Relaxed structures from a DFT study of Al on Ti's site in a stack of monoclinic HfO2(010) between TiN(001) electrodes

They can include metastable forms and reference structures, such as a clean host or a free molecule. Learned potentials proposed many of the starting structures, and made any amorphous part.

A periodic cell (AlHf56N60O112Ti59), relaxed in r2SCAN:
288
Lattice="10.59 0 0 3.6134 10.0883 0 0.1023 0.1834 29.9502" pbc="T T T"
Ti 7.377 0.639 0.049
Ti 3.29 1.367 0.025
Ti 8.03 4.887 0.027
N 5.956 5.289 0.015
N 12.419 6.141 0.026
Ti 6.279 7.393 0.025
Ti 8.647 9.083 0.014
N 6.576 9.462 0.016
N 9.413 0.23 0.068
N 5.308 1.072 0.064
Ti 9.699 2.347 0.074
Ti 5.705 3.159 0.056
Ti 1.478 4.099 0.067
N 10.71 8.651 0.069
Ti 4.478 9.824 0.071
Ti 12.695 8.235 0.166
N 7.377 0.664 2.138
N 3.265 1.491 2.086
Ti 1.209 1.911 2.094
N 9.746 2.354 2.122
Ti 7.697 2.777 2.119
N 5.639 3.182 2.093
Ti 3.579 3.615 2.066
N 1.523 4.018 2.115
Ti 10.066 4.466 2.11
N 8.006 4.871 2.104
Ti 5.952 5.293 2.107
N 3.895 5.702 2.095
Ti 12.42 6.108 2.145
N 10.37 6.55 2.13
Ti 8.316 6.966 2.113
N 6.269 7.374 2.104
Ti 4.222 7.785 2.096
N 12.736 8.227 2.134
N 8.622 9.062 2.132
Ti 6.581 9.469 2.125
N 4.511 9.898 2.119
Ti 9.427 0.262 2.159
Ti 5.316 1.066 2.151
Ti 10.656 8.642 2.171
N 9.432 0.243 4.239
N 5.321 1.084 4.237
Ti 3.267 1.506 4.217
N 1.212 1.92 4.202
Ti 9.747 2.353 4.227
N 7.689 2.769 4.231
Ti 5.633 3.192 4.171
N 3.581 3.597 4.21
Ti 1.524 4.023 4.219
N 10.059 4.447 4.248
Ti 8.003 4.865 4.248
N 5.949 5.277 4.227
Ti 3.902 5.686 4.246
N 12.428 6.122 4.249
Ti 6.263 7.371 4.245
N 4.205 7.797 4.213
N 6.569 9.48 4.238
Ti 4.517 9.901 4.218
Ti 7.378 0.674 4.268
Ti 10.36 6.541 4.28
N 8.317 6.963 4.251
Ti 12.735 8.225 4.253
N 10.679 8.652 4.271
Ti 8.627 9.053 4.261
Ti 9.443 0.246 6.331
Ti 5.325 1.124 6.326
N 3.266 1.496 6.319
Ti 1.226 1.933 6.29
N 9.741 2.345 6.333
Ti 7.65 2.778 6.343
N 5.627 3.184 6.323
Ti 3.603 3.581 6.336
N 1.535 4.016 6.344
Ti 5.936 5.24 6.349
N 3.892 5.689 6.343
N 6.258 7.362 6.341
Ti 4.208 7.786 6.324
N 12.742 8.23 6.341
N 4.517 9.902 6.319
N 7.381 0.673 6.367
Ti 10.056 4.438 6.403
N 7.996 4.858 6.357
Ti 12.428 6.122 6.37
N 10.373 6.543 6.362
Ti 8.32 6.956 6.403
Ti 10.67 8.657 6.401
N 8.625 9.082 6.359
Ti 6.575 9.473 6.363
Ti 7.397 0.793 8.413
N 5.324 1.142 8.447
Ti 3.238 1.52 8.382
N 1.231 1.921 8.374
Ti 9.821 2.289 8.389
Ti 1.542 3.981 8.4
Ti 7.922 4.757 8.409
Ti 3.899 5.677 8.399
Ti 10.413 6.518 8.39
Ti 6.197 7.351 8.39
N 4.209 7.791 8.409
Ti 12.82 8.271 8.38
Ti 8.606 9.154 8.381
Ti 4.507 9.913 8.376
N 9.459 0.25 8.485
N 7.589 2.788 8.462
N 3.608 3.55 8.466
N 8.336 6.957 8.549
N 6.57 9.459 8.54
N 10.043 4.424 8.587
N 5.923 5.191 8.565
N 12.441 6.15 8.558
N 10.664 8.69 8.557
Al 5.569 3.117 8.84
O 3.197 1.335 10.447
O 9.925 2.255 10.482
O 3.84 5.603 10.505
O 6.377 7.306 10.505
O 4.51 9.886 10.461
O 7.713 0.643 10.55
O 5.262 3.327 10.641
O 12.099 4.232 10.601
O 7.978 4.921 10.6
O 12.648 8.344 10.567
O 10.441 6.567 10.685
Hf 8.338 6.901 10.697
O 8.578 8.986 10.714
Hf 10.647 8.954 10.707
Hf 10.002 4.157 10.771
Hf 6.421 9.499 10.758
Hf 12.625 6.3 10.864
Hf 9.7 0.336 11.158
Hf 5.716 5.249 11.265
Hf 3.218 3.061 11.365
O 5.241 6.675 12.601
O 1.684 2.683 12.708
O 9.706 4.203 12.807
O 4.128 4.27 12.829
O 10.99 9.007 12.79
O 6.291 9.34 12.826
O 9.328 1.394 12.923
O 4.192 1.716 12.883
O 6.754 4.305 12.899
O 12.573 6.158 12.859
O 8.524 6.823 12.858
O 3.339 9.113 12.861
Hf 4.811 8.072 13.789
Hf 10.733 2.726 13.854
Hf 5.447 3.026 13.866
Hf 9.903 7.83 13.992
Hf 8.243 5.027 14.127
Hf 3.751 0.285 14.252
Hf 2.9 5.181 14.302
Hf 12.701 9.967 14.289
O 5.572 1.189 14.88
O 9.985 6.122 14.929
O 10.759 1.039 14.987
O 4.49 6.27 15.016
O 1.504 3.812 15.23
O 8.592 8.846 15.154
O 6.835 3.766 15.349
O 4.214 3.725 15.393
O 9.438 3.715 15.374
O 11.251 8.746 15.381
O 5.989 8.877 15.355
O 3.327 8.724 15.47
O 7.298 6.257 15.588
O 8.179 1.144 15.716
O 2.824 1.252 15.682
O 12.574 6.209 15.814
Hf 6.465 0.153 16.39
Hf 10.886 5.116 16.436
Hf 5.594 5.199 16.376
Hf 4.73 10.165 16.477
Hf 8.171 2.883 16.843
Hf 7.321 7.921 16.809
Hf 2.877 2.922 16.875
Hf 12.622 7.906 16.918
O 6.44 1.837 17.517
O 1.151 1.855 17.516
O 5.633 6.902 17.513
O 10.868 6.861 17.545
O 8.755 9.301 17.78
O 4.311 4.303 17.884
O 9.596 4.263 17.895
O 3.468 9.326 17.946
O 1.663 4.284 17.962
O 6.952 4.293 17.96
O 6.129 9.332 17.966
O 11.396 9.326 17.997
O 3.8 1.849 18.318
O 8.238 6.872 18.311
O 9.071 1.83 18.352
O 2.959 6.877 18.385
Hf 5.544 2.919 19.006
Hf 10.811 2.891 19.019
Hf 4.698 7.929 19.036
Hf 9.959 7.936 18.997
Hf 8.236 5.128 19.442
Hf 7.4 10.2 19.427
Hf 2.96 5.139 19.464
Hf 12.675 10.194 19.46
O 5.534 1.164 20.099
O 10.808 1.16 20.094
O 4.698 6.186 20.104
O 9.966 6.205 20.114
O 6.83 3.745 20.477
O 1.53 3.76 20.462
O 5.96 8.82 20.465
O 8.606 8.818 20.533
O 11.247 8.799 20.502
O 9.463 3.743 20.559
O 4.188 3.755 20.574
O 3.319 8.805 20.568
O 2.886 1.155 20.907
O 7.306 6.206 20.892
O 8.169 1.152 20.975
O 12.649 6.204 20.951
Hf 1.122 0.155 21.593
Hf 5.62 5.142 21.609
Hf 10.897 5.149 21.577
Hf 10.04 10.219 21.613
Hf 2.902 2.853 22.049
Hf 7.315 7.922 21.996
Hf 12.628 7.946 22.032
Hf 8.23 2.86 22.113
O 1.162 1.872 22.684
O 10.932 6.839 22.746
O 5.581 6.89 22.703
O 6.463 1.804 22.823
O 9.613 4.351 23.03
O 1.752 4.266 23.097
O 4.322 4.288 23.109
O 6.947 4.254 23.106
O 6.127 9.345 23.074
O 8.732 9.348 23.085
O 11.408 9.313 23.124
O 3.449 9.406 23.057
O 8.253 6.866 23.433
O 9.275 1.836 23.546
O 3.741 1.835 23.605
O 2.953 6.97 23.591
Hf 10.885 3.054 24.214
Hf 9.943 7.91 24.169
Hf 4.71 8.111 24.167
Hf 5.467 2.906 24.276
Hf 3.003 5.217 24.55
Hf 8.173 5.158 24.601
Hf 7.344 10.077 24.634
Hf 12.62 10.111 24.657
O 5.201 1.252 25.529
O 11.861 4.799 25.463
O 4.733 6.556 25.527
O 0.905 1.838 25.637
O 9.372 3.782 25.628
O 6.797 3.921 25.607
O 9.621 6.354 25.581
O 8.559 8.721 25.594
O 11.151 8.883 25.572
O 5.866 9.067 25.616
O 4.134 3.958 25.718
O 3.3 8.866 25.692
O 7.974 1.353 25.765
Hf 10.003 10.151 26.628
Hf 6.034 5.433 26.924
Hf 10.524 4.861 27.051
Hf 7.911 2.862 27.221
Hf 8.494 7.271 27.238
Hf 4.559 8.123 27.228
Hf 1.159 1.821 27.626
O 8.13 5.063 27.732
O 3.184 1.809 27.795
Hf 3.717 3.736 27.774
O 4.117 5.92 27.847
O 6.434 7.362 27.754
O 9.876 2.796 27.883
O 5.834 3.508 27.886
O 1.641 4.031 27.881
O 10.385 6.651 27.93
O 4.496 9.984 27.937
O 8.906 9.156 27.986
O 7.337 1.074 28.059
N 4.28 7.987 29.757
N 1.287 2.058 29.891
N 7.807 2.968 29.895
N 3.688 3.783 29.887
N 10.164 4.647 29.941
Ti 3.991 5.976 29.946
Ti 10.497 6.746 29.946
N 8.418 7.15 29.873

A periodic cell (AlHf56N60O112Ti59), relaxed in r2SCAN:
288
Lattice="10.59 0 0 3.6134 10.0883 0 0.1023 0.1834 29.9502" pbc="T T T"
Ti 7.379 0.627 0.047
Ti 3.29 1.36 0.029
Ti 8.028 4.879 0.03
N 5.955 5.282 0.019
Ti 3.888 5.782 0.001
N 12.419 6.13 0.031
Ti 10.393 6.552 0.002
Ti 6.278 7.383 0.033
Ti 8.646 9.075 0.019
N 6.575 9.453 0.023
N 9.413 0.221 0.071
N 5.307 1.061 0.067
Ti 9.696 2.337 0.077
Ti 5.705 3.149 0.061
Ti 1.479 4.088 0.074
N 10.71 8.64 0.072
Ti 4.481 9.818 0.077
Ti 12.697 8.222 0.17
N 7.377 0.653 2.138
N 3.266 1.482 2.095
Ti 1.208 1.9 2.104
N 9.745 2.343 2.129
Ti 7.697 2.763 2.114
N 5.637 3.172 2.09
Ti 3.578 3.604 2.065
N 1.522 4.007 2.122
Ti 10.062 4.452 2.115
N 8.003 4.86 2.111
Ti 5.952 5.282 2.109
N 3.895 5.691 2.104
Ti 12.419 6.095 2.149
N 10.369 6.538 2.135
Ti 8.316 6.955 2.119
N 6.27 7.365 2.112
Ti 4.223 7.774 2.106
N 12.737 8.214 2.138
N 8.622 9.052 2.138
Ti 6.584 9.462 2.133
N 4.513 9.887 2.128
Ti 9.427 0.253 2.157
Ti 5.319 1.056 2.151
Ti 10.655 8.633 2.173
N 9.438 0.226 4.238
N 5.323 1.073 4.249
Ti 3.27 1.499 4.237
N 1.213 1.909 4.212
Ti 9.747 2.345 4.242
N 7.688 2.756 4.24
Ti 5.635 3.179 4.157
N 3.579 3.587 4.223
Ti 1.523 4.014 4.225
N 5.948 5.269 4.239
N 4.207 7.784 4.225
Ti 4.523 9.89 4.229
Ti 7.378 0.665 4.274
N 10.054 4.434 4.257
Ti 7.994 4.853 4.26
Ti 3.902 5.669 4.258
N 12.429 6.108 4.256
Ti 10.359 6.519 4.28
N 8.314 6.95 4.257
Ti 6.26 7.364 4.25
Ti 12.746 8.199 4.256
N 10.682 8.63 4.264
Ti 8.624 9.042 4.271
N 6.571 9.474 4.251
Ti 9.466 0.217 6.331
N 7.39 0.644 6.303
N 3.282 1.498 6.349
Ti 1.237 1.925 6.303
N 9.736 2.327 6.337
N 5.629 3.171 6.27
N 1.523 4.006 6.346
Ti 4.213 7.778 6.341
N 12.751 8.205 6.336
N 4.534 9.897 6.333
Ti 5.329 1.147 6.358
Ti 7.62 2.776 6.379
Ti 3.636 3.562 6.37
Ti 10.021 4.429 6.413
N 7.977 4.837 6.373
Ti 5.934 5.201 6.385
N 3.891 5.673 6.359
Ti 12.418 6.11 6.382
N 10.363 6.519 6.361
Ti 8.311 6.928 6.415
N 6.255 7.359 6.355
Ti 10.676 8.616 6.382
N 8.63 9.07 6.357
Ti 6.584 9.489 6.377
Ti 7.508 0.597 8.271
Ti 3.27 1.61 8.414
N 1.242 1.923 8.399
Ti 9.807 2.271 8.39
Ti 1.489 3.974 8.395
Ti 7.849 4.752 8.43
Ti 3.911 5.567 8.412
Ti 10.405 6.523 8.393
Ti 6.173 7.375 8.401
N 4.215 7.788 8.439
Ti 12.832 8.253 8.375
Ti 8.605 9.107 8.373
Ti 4.515 9.943 8.393
N 5.386 1.032 8.511
N 7.653 2.703 8.502
N 3.489 3.594 8.477
N 9.486 0.221 8.555
N 10.002 4.423 8.594
N 5.918 5.345 8.572
N 12.444 6.139 8.575
N 8.324 6.94 8.559
N 10.679 8.647 8.551
N 6.582 9.475 8.559
Al 6.25 2.222 9.707
O 7.384 0.821 10.506
O 3.249 1.377 10.461
O 9.856 2.245 10.485
O 3.785 5.396 10.544
O 6.38 7.332 10.537
O 4.532 9.943 10.516
O 12.034 4.254 10.611
O 7.931 4.915 10.615
O 12.616 8.396 10.586
O 10.438 6.599 10.697
Hf 8.334 6.896 10.696
O 8.576 8.985 10.738
Hf 10.616 8.989 10.696
Hf 9.963 4.15 10.759
Hf 12.604 6.304 10.839
Hf 6.457 9.534 10.756
O 5.392 3.21 10.857
Hf 9.721 0.322 11.137
Hf 5.696 5.281 11.257
Hf 3.182 3.122 11.364
O 5.11 6.696 12.538
O 1.652 2.679 12.658
O 9.678 4.206 12.801
O 12.551 6.174 12.845
O 3.336 9.14 12.848
O 10.976 9.056 12.768
O 6.298 9.326 12.829
O 9.306 1.398 12.894
O 4.153 1.726 12.907
O 4.087 4.268 12.856
O 6.713 4.405 12.928
O 8.518 6.838 12.861
Hf 10.726 2.742 13.839
Hf 4.8 8.094 13.776
Hf 5.43 3.042 13.851
Hf 9.909 7.846 13.977
Hf 8.242 5.049 14.134
Hf 3.748 0.29 14.256
Hf 2.897 5.22 14.296
Hf 12.691 9.99 14.279
O 5.569 1.203 14.877
O 9.989 6.141 14.922
O 10.757 1.052 14.965
O 4.505 6.291 15.004
O 8.598 8.851 15.15
O 1.504 3.831 15.201
O 6.836 3.769 15.341
O 4.216 3.745 15.395
O 9.442 3.729 15.373
O 11.252 8.76 15.365
O 5.985 8.888 15.354
O 3.323 8.74 15.453
O 7.3 6.268 15.593
O 8.18 1.156 15.712
O 2.818 1.263 15.683
O 12.577 6.225 15.819
Hf 6.462 0.166 16.384
Hf 10.886 5.128 16.43
Hf 5.595 5.207 16.371
Hf 4.725 10.18 16.468
Hf 8.169 2.896 16.838
Hf 7.316 7.935 16.808
Hf 2.877 2.936 16.869
Hf 12.62 7.925 16.914
O 6.437 1.848 17.512
O 1.142 1.872 17.502
O 5.63 6.912 17.51
O 10.863 6.876 17.536
O 8.75 9.314 17.775
O 4.311 4.316 17.883
O 9.595 4.277 17.891
O 3.464 9.338 17.936
O 1.662 4.297 17.952
O 6.95 4.305 17.955
O 6.122 9.346 17.963
O 11.392 9.339 17.991
O 9.067 1.842 18.35
O 3.795 1.862 18.314
O 8.233 6.886 18.312
O 2.953 6.891 18.383
Hf 5.541 2.929 19.003
Hf 10.809 2.902 19.014
Hf 4.694 7.94 19.032
Hf 9.956 7.946 18.994
Hf 3.783 0.123 19.425
Hf 8.234 5.139 19.439
Hf 2.959 5.151 19.46
Hf 12.672 10.206 19.457
O 5.531 1.174 20.095
O 10.808 1.169 20.087
O 4.695 6.197 20.101
O 9.966 6.215 20.109
O 1.529 3.77 20.455
O 6.828 3.754 20.472
O 5.957 8.828 20.462
O 8.603 8.828 20.53
O 11.244 8.809 20.497
O 4.185 3.765 20.572
O 9.461 3.752 20.556
O 3.315 8.816 20.564
O 2.883 1.164 20.904
O 7.304 6.214 20.89
O 12.647 6.212 20.948
O 8.166 1.161 20.972
Hf 6.424 0.138 21.611
Hf 1.12 0.162 21.589
Hf 5.617 5.15 21.607
Hf 10.895 5.156 21.574
Hf 2.901 2.862 22.049
Hf 7.313 7.929 21.995
Hf 12.626 7.953 22.03
Hf 8.229 2.868 22.112
O 1.159 1.88 22.68
O 10.928 6.847 22.742
O 5.578 6.897 22.701
O 6.461 1.811 22.82
O 9.612 4.356 23.029
O 1.75 4.273 23.096
O 4.321 4.294 23.109
O 6.946 4.261 23.103
O 11.405 9.32 23.122
O 3.447 9.412 23.054
O 6.123 9.352 23.072
O 8.729 9.353 23.084
O 8.249 6.871 23.432
O 9.272 1.842 23.545
O 3.738 1.841 23.603
O 2.95 6.975 23.589
Hf 10.885 3.058 24.214
Hf 9.939 7.913 24.169
Hf 4.706 8.118 24.166
Hf 5.465 2.91 24.276
Hf 3.004 5.223 24.552
Hf 8.173 5.161 24.601
Hf 7.341 10.081 24.633
Hf 12.617 10.116 24.657
O 5.198 1.254 25.528
O 11.863 4.802 25.465
O 4.726 6.561 25.528
O 0.904 1.84 25.637
O 9.373 3.784 25.628
O 6.798 3.921 25.605
O 9.621 6.356 25.58
O 8.555 8.724 25.594
O 11.149 8.886 25.571
O 5.864 9.069 25.615
O 4.136 3.962 25.72
O 3.298 8.872 25.691
O 7.97 1.355 25.765
Hf 9.998 10.151 26.628
Hf 6.03 5.429 26.922
Hf 10.526 4.857 27.052
Hf 7.91 2.86 27.225
Hf 8.493 7.267 27.239
Hf 4.557 8.119 27.229
Hf 1.158 1.816 27.628
O 8.127 5.06 27.734
O 3.183 1.803 27.797
Hf 3.717 3.73 27.778
O 6.432 7.358 27.755
O 9.876 2.791 27.884
O 5.834 3.504 27.884
O 1.64 4.024 27.883
O 4.117 5.917 27.85
O 10.383 6.644 27.934
O 4.498 9.977 27.943
O 8.908 9.15 27.988
O 7.336 1.069 28.058
N 4.28 7.979 29.767
N 1.288 2.049 29.897
N 7.808 2.96 29.895
N 3.687 3.774 29.89
N 10.163 4.638 29.947
N 8.416 7.141 29.879
